Relaxed structures: F-43m ZnTe(100) on I-4 ZnAl2Te4(100)

4 cells of ZnTe(100) on 1 of ZnAl2Te4(100), with [010] along [010]; the film is strained by −1.3% and −2.8% in the plane and +2.4% along its normal. The learned potential PET-MAD placed the film on the substrate, for up to three pairs of terminations. DFT then relaxed up to 6 Å on each side of the interface, with the rest of the substrate held and the rest of the film rigid, and the same atoms of each slab alone.

The interface (12 Al, 48 Te and 30 Zn atoms), relaxed in r2SCAN+rVV10:
90
Lattice="6.006 0 0 0 11.8358 0 0 0 50.4" pbc="T T F"
Te 4.556 7.337 6.626
Te 1.445 10.41 6.71
Al 5.968 8.815 8.131
Zn 3.402 6.426 8.654
Al 2.594 11.357 8.724
Te 1.428 1.603 9.732
Te 4.589 4.353 9.762
Te 1.482 7.556 9.962
Te 4.514 10.209 9.953
Zn 6.002 0.029 11.371
Al 3.015 2.972 11.363
Al 0.005 5.905 11.357
Te 4.437 7.488 12.771
Te 1.59 10.266 12.792
Te 4.572 1.57 12.948
Te 1.413 4.348 12.927
Al 3.003 0 14.361
Zn 3.003 5.918 14.361
Al 0 8.877 14.361
Te 1.434 1.57 15.774
Te 4.593 4.348 15.795
Te 4.416 10.266 15.93
Te 1.569 7.488 15.951
Zn 0 0 17.364
Al 3.003 2.959 17.364
Al 0 5.918 17.364
Te 4.437 7.488 18.777
Te 1.59 10.266 18.798
Te 1.413 4.348 18.933
Te 4.572 1.57 18.954
Zn 2.984 5.934 20.354
Al 6.002 8.882 20.371
Al 3.011 11.828 20.358
Te 1.43 1.575 21.753
Te 4.604 4.356 21.767
Te 4.412 10.273 21.934
Te 1.566 7.483 21.963
Al 3.032 2.938 23.298
Al 5.915 5.985 23.352
Zn 0.101 11.758 23.354
Te 4.415 7.522 24.774
Te 1.615 10.236 24.765
Te 4.502 1.447 24.88
Te 1.511 4.458 24.875
Zn 0.026 8.925 26.314
Zn 5.978 2.948 26.44
Zn 3.099 6.014 26.409
Zn 2.884 11.754 26.383
Te 1.491 7.418 27.927
Te 4.503 10.359 27.921
Te 1.496 1.484 27.955
Te 4.503 4.457 27.959
Zn 2.995 2.965 29.499
Zn 0.018 5.946 29.493
Zn 3.005 8.89 29.475
Zn 5.982 11.824 29.486
Te 4.503 1.49 31.039
Te 1.5 4.449 31.039
Te 4.503 7.408 31.039
Te 1.5 10.367 31.039
Zn 3.001 0.01 32.596
Zn 6.004 2.969 32.596
Zn 3.001 5.928 32.596
Zn 6.004 8.887 32.596
Te 1.5 1.49 34.153
Te 4.503 4.449 34.153
Te 1.5 7.408 34.153
Te 4.503 10.367 34.153
Zn 6.004 0.01 35.711
Zn 3.001 2.969 35.711
Zn 6.004 5.928 35.711
Zn 3.001 8.887 35.711
Te 4.503 1.49 37.268
Te 1.5 4.449 37.268
Te 4.503 7.408 37.268
Te 1.5 10.367 37.268
Zn 2.983 0 38.818
Zn 0.015 2.982 38.819
Zn 2.983 5.917 38.818
Zn 0.015 8.9 38.819
Te 1.498 1.488 40.397
Te 4.5 4.447 40.38
Te 1.498 7.406 40.397
Te 4.5 10.365 40.38
Zn 5.606 0.4 41.832
Zn 3.394 2.576 41.83
Zn 5.606 6.318 41.832
Zn 3.394 8.494 41.83
Te 4.497 1.486 43.774
Te 4.497 7.404 43.774

The strained slab of F-43m ZnTe(100) alone (24 Te and 24 Zn atoms), relaxed in r2SCAN+rVV10:
48
Lattice="6.006 0 0 0 11.8358 0 0 0 33.6" pbc="T T F"
Te 1.498 4.447 7.164
Te 1.496 10.37 7.164
Zn 0.396 3.366 9.108
Zn 2.597 5.533 9.108
Zn 0.397 9.285 9.108
Zn 2.598 11.451 9.108
Te 1.498 1.491 10.575
Te 4.5 4.45 10.556
Te 1.497 7.409 10.574
Te 4.5 10.367 10.556
Zn 5.985 0.021 12.134
Zn 3.019 2.957 12.134
Zn 5.986 5.939 12.134
Zn 3.018 8.875 12.134
Te 4.503 1.49 13.685
Te 1.5 4.449 13.685
Te 4.503 7.408 13.685
Te 1.5 10.367 13.685
Zn 3.001 0.01 15.242
Zn 6.004 2.969 15.242
Zn 3.001 5.928 15.242
Zn 6.004 8.887 15.242
Te 1.5 1.49 16.799
Te 4.503 4.449 16.799
Te 1.5 7.408 16.799
Te 4.503 10.367 16.799
Zn 6.004 0.01 18.356
Zn 3.001 2.969 18.356
Zn 6.004 5.928 18.356
Zn 3.001 8.887 18.356
Te 4.503 1.49 19.913
Te 1.5 4.449 19.913
Te 4.503 7.408 19.913
Te 1.5 10.367 19.913
Zn 2.983 0 21.464
Zn 0.015 2.982 21.465
Zn 2.983 5.917 21.464
Zn 0.015 8.9 21.465
Te 1.498 1.488 23.043
Te 4.5 4.447 23.025
Te 1.498 7.406 23.043
Te 4.5 10.365 23.025
Zn 5.606 0.4 24.477
Zn 3.394 2.576 24.475
Zn 5.606 6.318 24.477
Zn 3.394 8.494 24.475
Te 4.497 1.486 26.419
Te 4.497 7.404 26.419

The interface (12 Al, 48 Te and 30 Zn atoms), relaxed in r2SCAN+rVV10:
90
Lattice="6.006 0 0 0 11.8358 0 0 0 50.4" pbc="T T F"
Te 4.556 7.337 6.756
Te 1.445 10.41 6.84
Al 5.968 8.815 8.261
Zn 3.402 6.426 8.784
Al 2.594 11.357 8.854
Te 1.428 1.603 9.861
Te 4.589 4.353 9.892
Te 1.482 7.556 10.092
Te 4.514 10.209 10.083
Zn 6.002 0.029 11.501
Al 3.015 2.972 11.493
Al 0.005 5.905 11.487
Te 4.437 7.488 12.901
Te 1.59 10.266 12.922
Te 4.572 1.57 13.078
Te 1.413 4.348 13.057
Al 3.003 0 14.491
Zn 3.003 5.918 14.491
Al 0 8.877 14.491
Te 1.434 1.57 15.904
Te 4.593 4.348 15.925
Te 1.569 7.488 16.081
Te 4.416 10.266 16.06
Zn 0 0 17.494
Al 3.003 2.959 17.494
Al 0 5.918 17.494
Te 4.437 7.488 18.907
Te 1.59 10.266 18.928
Te 4.572 1.57 19.084
Te 1.413 4.348 19.063
Zn 2.973 5.976 20.485
Al 6 8.884 20.503
Al 3.016 11.806 20.501
Te 1.548 1.643 21.871
Te 4.466 4.32 21.898
Te 4.431 10.259 22.11
Te 1.561 7.525 22.155
Zn 5.689 0.489 23.194
Al 0.356 5.448 23.166
Al 3.033 2.925 23.695
Te 4.359 1.305 25.173
Te 1.6 4.54 25.164
Zn 5.889 2.879 26.881
Te 1.585 1.308 27.887
Te 4.331 4.603 27.875
Te 1.709 7.188 27.891
Zn 5.964 8.874 27.902
Te 4.206 10.549 27.902
Zn 2.951 2.96 29.428
Zn 5.919 0.049 29.481
Zn 6.001 5.861 29.474
Zn 2.957 8.869 29.547
Te 4.438 1.506 31.056
Te 1.469 4.407 31.056
Te 4.494 7.376 31.05
Te 1.418 10.363 31.051
Zn 5.958 2.954 32.604
Zn 2.955 5.913 32.604
Zn 5.958 8.872 32.604
Zn 2.955 11.831 32.604
Te 1.454 1.474 34.161
Te 4.457 4.433 34.161
Te 1.454 7.392 34.161
Te 4.457 10.351 34.161
Zn 2.955 2.954 35.719
Zn 5.958 5.913 35.719
Zn 2.955 8.872 35.719
Zn 5.958 11.831 35.719
Te 4.457 1.474 37.276
Te 1.454 4.433 37.276
Te 4.457 7.392 37.276
Te 1.454 10.351 37.276
Zn 5.958 2.954 38.833
Zn 2.955 5.913 38.833
Zn 5.958 8.872 38.833
Zn 2.955 11.831 38.833
Te 1.465 1.462 40.39
Te 4.447 4.446 40.39
Te 1.465 7.38 40.39
Te 4.447 10.364 40.39
Zn 2.957 2.954 41.962
Zn 5.959 5.914 41.966
Zn 2.957 8.871 41.962
Zn 5.959 11.832 41.966
Te 4.676 1.696 43.588
Te 1.232 4.205 43.582
Zn 2.95 5.912 43.629
Te 4.676 7.614 43.588
Te 1.232 10.122 43.582
Zn 2.95 11.83 43.629

The strained slab of F-43m ZnTe(100) alone (24 Te and 24 Zn atoms), relaxed in r2SCAN+rVV10:
48
Lattice="6.006 0 0 0 11.8358 0 0 0 30.24" pbc="T T F"
Zn 5.96 2.958 7.21
Zn 5.959 8.875 7.212
Te 1.676 1.253 7.256
Te 4.239 4.662 7.261
Te 1.676 7.171 7.255
Te 4.239 10.58 7.261
Zn 2.96 2.954 8.875
Zn 5.965 5.912 8.879
Zn 2.959 8.87 8.875
Zn 5.965 11.83 8.88
Te 4.473 1.487 10.453
Te 1.45 4.421 10.454
Te 4.473 7.404 10.453
Te 1.45 10.338 10.454
Zn 5.964 2.954 12.005
Zn 2.961 5.913 12.005
Zn 5.964 8.872 12.005
Zn 2.961 11.831 12.005
Te 1.459 1.474 13.562
Te 4.462 4.433 13.562
Te 1.459 7.392 13.562
Te 4.462 10.351 13.562
Zn 2.961 2.954 15.12
Zn 5.964 5.913 15.12
Zn 2.961 8.872 15.12
Zn 5.964 11.831 15.12
Te 4.462 1.474 16.677
Te 1.459 4.433 16.677
Te 4.462 7.392 16.677
Te 1.459 10.351 16.677
Zn 5.964 2.954 18.234
Zn 2.961 5.913 18.234
Zn 5.964 8.872 18.234
Zn 2.961 11.831 18.234
Te 1.47 1.462 19.791
Te 4.452 4.446 19.791
Te 1.47 7.38 19.791
Te 4.452 10.364 19.791
Zn 2.963 2.954 21.363
Zn 5.964 5.914 21.366
Zn 2.963 8.871 21.363
Zn 5.964 11.832 21.366
Te 4.681 1.696 22.989
Te 1.237 4.205 22.983
Zn 2.956 5.912 23.03
Te 4.681 7.614 22.989
Te 1.237 10.122 22.983
Zn 2.956 11.83 23.03
